Relaxed structures from a DFT study of atomic H adsorbed on Rh(211) precovered with 7.5 O per nm²

They can include metastable forms and reference structures, such as a clean host or a free molecule. Learned potentials proposed many of the starting structures, and made any amorphous part.

A slab (HO8Rh72), relaxed in rev-vdW-DF2 with the first 36 atoms held:
81
Lattice="10.4379 0 0 -2.0876 10.227 0 0 0 22.5" pbc="T T F"
Rh 9.394 0.852 6
Rh 7.307 2.557 6
Rh 5.219 4.261 6
Rh 3.131 5.966 6
Rh 1.044 7.67 6
Rh -1.044 9.375 6
Rh 3.479 0 6.778
Rh 1.392 1.704 6.778
Rh -0.696 3.409 6.778
Rh 7.654 5.114 6.778
Rh 5.567 6.818 6.778
Rh 3.479 8.523 6.778
Rh 5.915 0.852 7.556
Rh 3.827 2.557 7.556
Rh 1.74 4.261 7.556
Rh -0.348 5.966 7.556
Rh 8.002 7.67 7.556
Rh 5.915 9.375 7.556
Rh 0 0 8.334
Rh 8.35 1.704 8.334
Rh 6.263 3.409 8.334
Rh 4.175 5.114 8.334
Rh 2.088 6.818 8.334
Rh 0 8.523 8.334
Rh 2.436 0.852 9.112
Rh 0.348 2.557 9.112
Rh 8.698 4.261 9.112
Rh 6.611 5.966 9.112
Rh 4.523 7.67 9.112
Rh 2.436 9.375 9.112
Rh 6.959 0 9.89
Rh 4.871 1.704 9.89
Rh 2.783 3.409 9.89
Rh 0.696 5.114 9.89
Rh -1.392 6.818 9.89
Rh 6.959 8.523 9.89
Rh 5.203 4.258 10.627
Rh -1.06 9.372 10.627
Rh 9.369 0.867 10.671
Rh 7.279 2.55 10.677
Rh 3.113 5.987 10.659
Rh 1.016 7.665 10.674
Rh 1.396 1.691 11.44
Rh 7.649 5.094 11.39
Rh 5.576 6.803 11.428
Rh 1.385 10.21 11.388
Rh 9.716 3.379 11.464
Rh 3.452 8.497 11.454
Rh 5.931 0.82 12.158
Rh 3.827 2.56 12.155
Rh 1.761 4.265 12.161
Rh -0.33 5.933 12.159
Rh 8.001 7.671 12.154
Rh 5.925 9.363 12.174
Rh 4.151 5.168 12.931
Rh 10.424 0.036 12.95
Rh 6.173 3.48 13.014
Rh -0.084 8.592 13.013
Rh 8.273 1.746 13.133
Rh 2.04 6.855 13.103
Rh 8.732 4.268 13.749
Rh 4.539 7.595 13.724
Rh 2.468 9.366 13.744
Rh 2.529 0.856 13.755
Rh 0.422 2.543 13.754
Rh 6.681 5.97 13.754
H 9.754 1.197 14.189
Rh 5.051 1.581 14.617
Rh 3.063 3.443 14.628
Rh -1.203 6.694 14.619
Rh 7.232 8.535 14.635
Rh 0.91 4.977 14.663
Rh 5.044 10.053 14.663
O 5.002 3.58 14.762
O 0.879 6.863 14.84
O -1.267 8.685 14.767
O 7.108 1.705 14.885
O 3.745 0.207 15.208
O 7.914 5.334 15.204
O 1.266 3.23 15.414
O 5.403 8.275 15.35

A slab (HO8Rh72), relaxed in rev-vdW-DF2 with the first 36 atoms held:
81
Lattice="10.4379 0 0 -2.0876 10.227 0 0 0 22.5" pbc="T T F"
Rh 9.394 0.852 6
Rh 7.307 2.557 6
Rh 5.219 4.261 6
Rh 3.131 5.966 6
Rh 1.044 7.67 6
Rh -1.044 9.375 6
Rh 3.479 0 6.778
Rh 1.392 1.704 6.778
Rh -0.696 3.409 6.778
Rh 7.654 5.114 6.778
Rh 5.567 6.818 6.778
Rh 3.479 8.523 6.778
Rh 5.915 0.852 7.556
Rh 3.827 2.557 7.556
Rh 1.74 4.261 7.556
Rh -0.348 5.966 7.556
Rh 8.002 7.67 7.556
Rh 5.915 9.375 7.556
Rh 0 0 8.334
Rh 8.35 1.704 8.334
Rh 6.263 3.409 8.334
Rh 4.175 5.114 8.334
Rh 2.088 6.818 8.334
Rh 0 8.523 8.334
Rh 2.436 0.852 9.112
Rh 0.348 2.557 9.112
Rh 8.698 4.261 9.112
Rh 6.611 5.966 9.112
Rh 4.523 7.67 9.112
Rh 2.436 9.375 9.112
Rh 6.959 0 9.89
Rh 4.871 1.704 9.89
Rh 2.783 3.409 9.89
Rh 0.696 5.114 9.89
Rh -1.392 6.818 9.89
Rh 6.959 8.523 9.89
Rh 7.305 2.537 10.63
Rh 5.229 4.268 10.603
Rh 3.128 5.955 10.617
Rh 9.382 0.84 10.707
Rh 1.042 7.643 10.674
Rh -1.035 9.366 10.685
Rh 1.383 1.703 11.417
Rh 9.729 3.385 11.417
Rh 7.661 5.109 11.414
Rh 5.564 6.82 11.42
Rh 3.463 8.511 11.385
Rh 1.364 10.2 11.48
Rh 5.901 0.862 12.174
Rh 3.839 2.556 12.202
Rh 1.744 4.234 12.174
Rh -0.38 5.962 12.154
Rh 8.005 7.694 12.154
Rh 5.928 9.362 12.197
Rh 6.259 3.468 12.893
Rh 4.221 5.099 12.875
Rh 2.15 6.719 13.013
Rh 8.261 1.714 13.094
Rh 0.072 8.442 13.113
Rh 8.338 10.203 13.097
Rh 8.659 4.265 13.731
Rh 6.566 5.927 13.738
Rh 4.494 7.64 13.722
Rh 2.471 0.827 13.802
Rh 2.45 9.365 13.75
Rh 0.323 2.599 13.869
Rh 6.904 8.469 14.488
Rh 5.144 1.923 14.617
Rh 2.96 3.699 14.616
Rh 0.567 5.2 14.601
Rh 8.896 6.856 14.627
Rh 4.828 10.11 14.616
O 0.706 0.83 14.718
O 7.117 1.811 14.818
O 2.481 5.599 14.769
O 0.261 7.362 14.861
O -0.602 3.757 15.244
O 3.626 8.654 15.204
O 3.322 1.912 15.274
O 7.145 6.726 15.466
H 6.237 9.64 15.57

A slab (HO8Rh72), relaxed in rev-vdW-DF2 with the first 36 atoms held:
81
Lattice="10.4379 0 0 -2.0876 10.227 0 0 0 22.5" pbc="T T F"
Rh 9.394 0.852 6
Rh 7.307 2.557 6
Rh 5.219 4.261 6
Rh 3.131 5.966 6
Rh 1.044 7.67 6
Rh -1.044 9.375 6
Rh 3.479 0 6.778
Rh 1.392 1.704 6.778
Rh -0.696 3.409 6.778
Rh 7.654 5.114 6.778
Rh 5.567 6.818 6.778
Rh 3.479 8.523 6.778
Rh 5.915 0.852 7.556
Rh 3.827 2.557 7.556
Rh 1.74 4.261 7.556
Rh -0.348 5.966 7.556
Rh 8.002 7.67 7.556
Rh 5.915 9.375 7.556
Rh 0 0 8.334
Rh 8.35 1.704 8.334
Rh 6.263 3.409 8.334
Rh 4.175 5.114 8.334
Rh 2.088 6.818 8.334
Rh 0 8.523 8.334
Rh 2.436 0.852 9.112
Rh 0.348 2.557 9.112
Rh 8.698 4.261 9.112
Rh 6.611 5.966 9.112
Rh 4.523 7.67 9.112
Rh 2.436 9.375 9.112
Rh 6.959 0 9.89
Rh 4.871 1.704 9.89
Rh 2.783 3.409 9.89
Rh 0.696 5.114 9.89
Rh -1.392 6.818 9.89
Rh 6.959 8.523 9.89
Rh 9.375 0.849 10.631
Rh 3.114 5.963 10.63
Rh 7.28 2.575 10.659
Rh 5.188 4.258 10.673
Rh 1.018 7.685 10.666
Rh -1.072 9.367 10.677
Rh 1.385 1.684 11.39
Rh -0.688 3.391 11.431
Rh 5.561 6.801 11.395
Rh 3.494 8.506 11.427
Rh 7.628 5.09 11.451
Rh 1.363 10.199 11.456
Rh 5.926 0.842 12.166
Rh 3.84 2.526 12.153
Rh 1.744 4.264 12.157
Rh -0.328 5.958 12.171
Rh 8.021 7.639 12.16
Rh 5.919 9.375 12.165
Rh 8.327 1.76 12.943
Rh 2.067 6.877 12.938
Rh 10.355 0.08 13.012
Rh 4.086 5.188 13.02
Rh 6.212 3.453 13.081
Rh -0.053 8.556 13.119
Rh 2.484 0.844 13.742
Rh 8.723 4.202 13.723
Rh 6.662 5.961 13.743
Rh 2.453 9.305 13.72
Rh 0.439 2.57 13.757
Rh 4.61 7.684 13.767
H 7.055 1.741 14.605
Rh 3.041 3.245 14.644
Rh 1.031 5.122 14.639
Rh 7.363 0.017 14.723
Rh 5.185 1.547 14.703
Rh -1.137 6.63 14.668
Rh 7.195 8.375 14.652
O 9.32 0.109 14.813
O 5.054 3.452 14.845
O 2.961 5.256 14.777
O -1.156 8.51 14.864
O 1.671 1.922 15.197
O 5.854 7.023 15.2
O -0.802 4.845 15.342
O 3.391 9.94 15.311

A slab (HO8Rh72), relaxed in rev-vdW-DF2 with the first 36 atoms held:
81
Lattice="10.4379 0 0 -2.0876 10.227 0 0 0 22.5" pbc="T T F"
Rh 9.394 0.852 6
Rh 7.307 2.557 6
Rh 5.219 4.261 6
Rh 3.131 5.966 6
Rh 1.044 7.67 6
Rh -1.044 9.375 6
Rh 3.479 0 6.778
Rh 1.392 1.704 6.778
Rh -0.696 3.409 6.778
Rh 7.654 5.114 6.778
Rh 5.567 6.818 6.778
Rh 3.479 8.523 6.778
Rh 5.915 0.852 7.556
Rh 3.827 2.557 7.556
Rh 1.74 4.261 7.556
Rh -0.348 5.966 7.556
Rh 8.002 7.67 7.556
Rh 5.915 9.375 7.556
Rh 0 0 8.334
Rh 8.35 1.704 8.334
Rh 6.263 3.409 8.334
Rh 4.175 5.114 8.334
Rh 2.088 6.818 8.334
Rh 0 8.523 8.334
Rh 2.436 0.852 9.112
Rh 0.348 2.557 9.112
Rh 8.698 4.261 9.112
Rh 6.611 5.966 9.112
Rh 4.523 7.67 9.112
Rh 2.436 9.375 9.112
Rh 6.959 0 9.89
Rh 4.871 1.704 9.89
Rh 2.783 3.409 9.89
Rh 0.696 5.114 9.89
Rh -1.392 6.818 9.89
Rh 6.959 8.523 9.89
Rh 5.204 4.261 10.626
Rh -1.06 9.373 10.633
Rh 9.367 0.872 10.659
Rh 7.279 2.551 10.678
Rh 3.109 5.984 10.663
Rh 1.015 7.666 10.677
Rh 1.397 1.692 11.437
Rh 7.65 5.096 11.389
Rh 5.579 6.806 11.427
Rh 1.385 10.207 11.392
Rh 9.718 3.377 11.46
Rh 3.454 8.496 11.452
Rh 5.93 0.818 12.153
Rh 3.83 2.563 12.156
Rh 1.762 4.26 12.164
Rh -0.33 5.932 12.16
Rh 8.007 7.671 12.161
Rh 5.929 9.368 12.167
Rh 10.394 0.034 12.934
Rh 4.156 5.173 12.933
Rh 6.174 3.485 13.014
Rh -0.085 8.592 13.028
Rh 8.293 1.74 13.106
Rh 2.043 6.856 13.098
Rh 8.733 4.252 13.736
Rh 4.541 7.6 13.726
Rh 2.484 9.367 13.749
Rh 2.553 0.853 13.779
Rh 0.376 2.538 13.778
Rh 6.687 5.971 13.758
H 0.775 0.881 14.335
Rh 5.08 1.571 14.618
Rh 3.094 3.453 14.636
Rh -1.19 6.659 14.637
Rh 7.274 8.536 14.646
Rh 0.927 4.976 14.652
Rh 5.105 10.062 14.655
O 7.167 1.718 14.847
O 5.034 3.563 14.768
O 0.898 6.857 14.845
O -1.23 8.622 14.806
O 3.791 0.198 15.229
O 7.915 5.311 15.203
O 5.435 8.278 15.337
O 1.28 3.241 15.4

A slab (HO8Rh72), relaxed in rev-vdW-DF2 with the first 36 atoms held:
81
Lattice="10.4379 0 0 -2.0876 10.227 0 0 0 22.5" pbc="T T F"
Rh 9.394 0.852 6
Rh 7.307 2.557 6
Rh 5.219 4.261 6
Rh 3.131 5.966 6
Rh 1.044 7.67 6
Rh -1.044 9.375 6
Rh 3.479 0 6.778
Rh 1.392 1.704 6.778
Rh -0.696 3.409 6.778
Rh 7.654 5.114 6.778
Rh 5.567 6.818 6.778
Rh 3.479 8.523 6.778
Rh 5.915 0.852 7.556
Rh 3.827 2.557 7.556
Rh 1.74 4.261 7.556
Rh -0.348 5.966 7.556
Rh 8.002 7.67 7.556
Rh 5.915 9.375 7.556
Rh 0 0 8.334
Rh 8.35 1.704 8.334
Rh 6.263 3.409 8.334
Rh 4.175 5.114 8.334
Rh 2.088 6.818 8.334
Rh 0 8.523 8.334
Rh 2.436 0.852 9.112
Rh 0.348 2.557 9.112
Rh 8.698 4.261 9.112
Rh 6.611 5.966 9.112
Rh 4.523 7.67 9.112
Rh 2.436 9.375 9.112
Rh 6.959 0 9.89
Rh 4.871 1.704 9.89
Rh 2.783 3.409 9.89
Rh 0.696 5.114 9.89
Rh -1.392 6.818 9.89
Rh 6.959 8.523 9.89
Rh 5.218 4.242 10.629
Rh 3.142 5.972 10.603
Rh 1.04 7.659 10.617
Rh 9.403 0.844 10.685
Rh 7.295 2.544 10.706
Rh -1.046 9.347 10.674
Rh 9.734 3.408 11.418
Rh 7.641 5.089 11.417
Rh 5.573 6.813 11.414
Rh 3.477 8.524 11.42
Rh 1.376 10.215 11.385
Rh 1.363 1.677 11.48
Rh 5.928 0.84 12.197
Rh 3.813 2.566 12.175
Rh 1.751 4.261 12.202
Rh -0.344 5.939 12.175
Rh 7.97 7.666 12.154
Rh 5.918 9.398 12.155
Rh 4.172 5.172 12.893
Rh 2.134 6.804 12.875
Rh 0.063 8.424 13.013
Rh 8.338 1.681 13.096
Rh 6.173 3.418 13.094
Rh -2.015 10.146 13.113
Rh 6.572 5.969 13.731
Rh 4.479 7.632 13.738
Rh 2.406 9.344 13.722
Rh 2.451 0.842 13.75
Rh 0.383 2.532 13.802
Rh 8.674 4.304 13.87
Rh 4.816 10.174 14.488
Rh 4.828 1.588 14.616
Rh 3.056 3.628 14.617
Rh 0.873 5.404 14.615
Rh 8.918 6.906 14.601
Rh 6.807 8.559 14.627
O 9.056 2.534 14.718
O 5.03 3.516 14.817
O 0.394 7.303 14.768
O -1.827 9.066 14.863
O 3.626 0.131 15.204
O 7.749 5.463 15.245
O 1.234 3.616 15.274
O 5.056 8.431 15.466
H 6.235 1.116 15.57

A slab (O8Rh72), relaxed in rev-vdW-DF2 with the first 36 atoms held:
80
Lattice="10.4379 0 0 -2.0876 10.227 0 0 0 22.5" pbc="T T F"
Rh 9.394 0.852 6
Rh 7.307 2.557 6
Rh 5.219 4.261 6
Rh 3.131 5.966 6
Rh 1.044 7.67 6
Rh -1.044 9.375 6
Rh 3.479 0 6.778
Rh 1.392 1.704 6.778
Rh -0.696 3.409 6.778
Rh 7.654 5.114 6.778
Rh 5.567 6.818 6.778
Rh 3.479 8.523 6.778
Rh 5.915 0.852 7.556
Rh 3.827 2.557 7.556
Rh 1.74 4.261 7.556
Rh -0.348 5.966 7.556
Rh 8.002 7.67 7.556
Rh 5.915 9.375 7.556
Rh 0 0 8.334
Rh 8.35 1.704 8.334
Rh 6.263 3.409 8.334
Rh 4.175 5.114 8.334
Rh 2.088 6.818 8.334
Rh 0 8.523 8.334
Rh 2.436 0.852 9.112
Rh 0.348 2.557 9.112
Rh 8.698 4.261 9.112
Rh 6.611 5.966 9.112
Rh 4.523 7.67 9.112
Rh 2.436 9.375 9.112
Rh 6.959 0 9.89
Rh 4.871 1.704 9.89
Rh 2.783 3.409 9.89
Rh 0.696 5.114 9.89
Rh -1.392 6.818 9.89
Rh 6.959 8.523 9.89
Rh 7.305 2.539 10.632
Rh 5.23 4.266 10.603
Rh 3.127 5.954 10.617
Rh 9.384 0.841 10.705
Rh 1.041 7.644 10.674
Rh -1.035 9.366 10.685
Rh 1.384 1.704 11.418
Rh 9.73 3.386 11.416
Rh 7.661 5.109 11.415
Rh 5.56 6.817 11.413
Rh 3.462 8.508 11.383
Rh 1.363 10.201 11.482
Rh 5.901 0.864 12.168
Rh 3.839 2.555 12.203
Rh 1.742 4.233 12.174
Rh -0.381 5.963 12.155
Rh 8.005 7.695 12.156
Rh 5.926 9.359 12.184
Rh 6.261 3.471 12.902
Rh 4.221 5.096 12.874
Rh 2.143 6.715 13.01
Rh 8.266 1.715 13.09
Rh 0.083 8.447 13.124
Rh 8.337 10.204 13.094
Rh 8.659 4.268 13.734
Rh 6.566 5.934 13.726
Rh 4.491 7.625 13.713
Rh 2.473 0.827 13.811
Rh 2.454 9.357 13.751
Rh 0.323 2.596 13.871
Rh 6.875 8.477 14.473
Rh 5.142 1.922 14.623
Rh 2.956 3.704 14.616
Rh 0.564 5.199 14.602
Rh 8.894 6.865 14.636
Rh 4.847 10.1 14.561
O 0.703 0.822 14.721
O 7.127 1.773 14.822
O 2.476 5.603 14.768
O 0.258 7.367 14.869
O -0.604 3.754 15.244
O 3.668 8.655 15.2
O 3.322 1.92 15.279
O 7.129 6.764 15.455
